Relaxed crystal structures

Ga4Te3 (Pnnm), relaxed in r2SCAN+rVV10:
{"group": "Pnnm", "cell": {"a": 11.949, "b": 14.713, "c": 4.204}, "sites": [["Ga", "4g", 0.0338, 0.1909, 0], ["Ga", "4g", 0.112, 0.4331, 0], ["Ga", "4g", 0.1454, 0.0508, 0], ["Ga", "4g", 0.1429, 0.7193, 0], ["Te", "4g", 0.3564, 0.4382, 0], ["Te", "4g", 0.3622, 0.1027, 0], ["Te", "4g", 0.3536, 0.7794, 0]]}
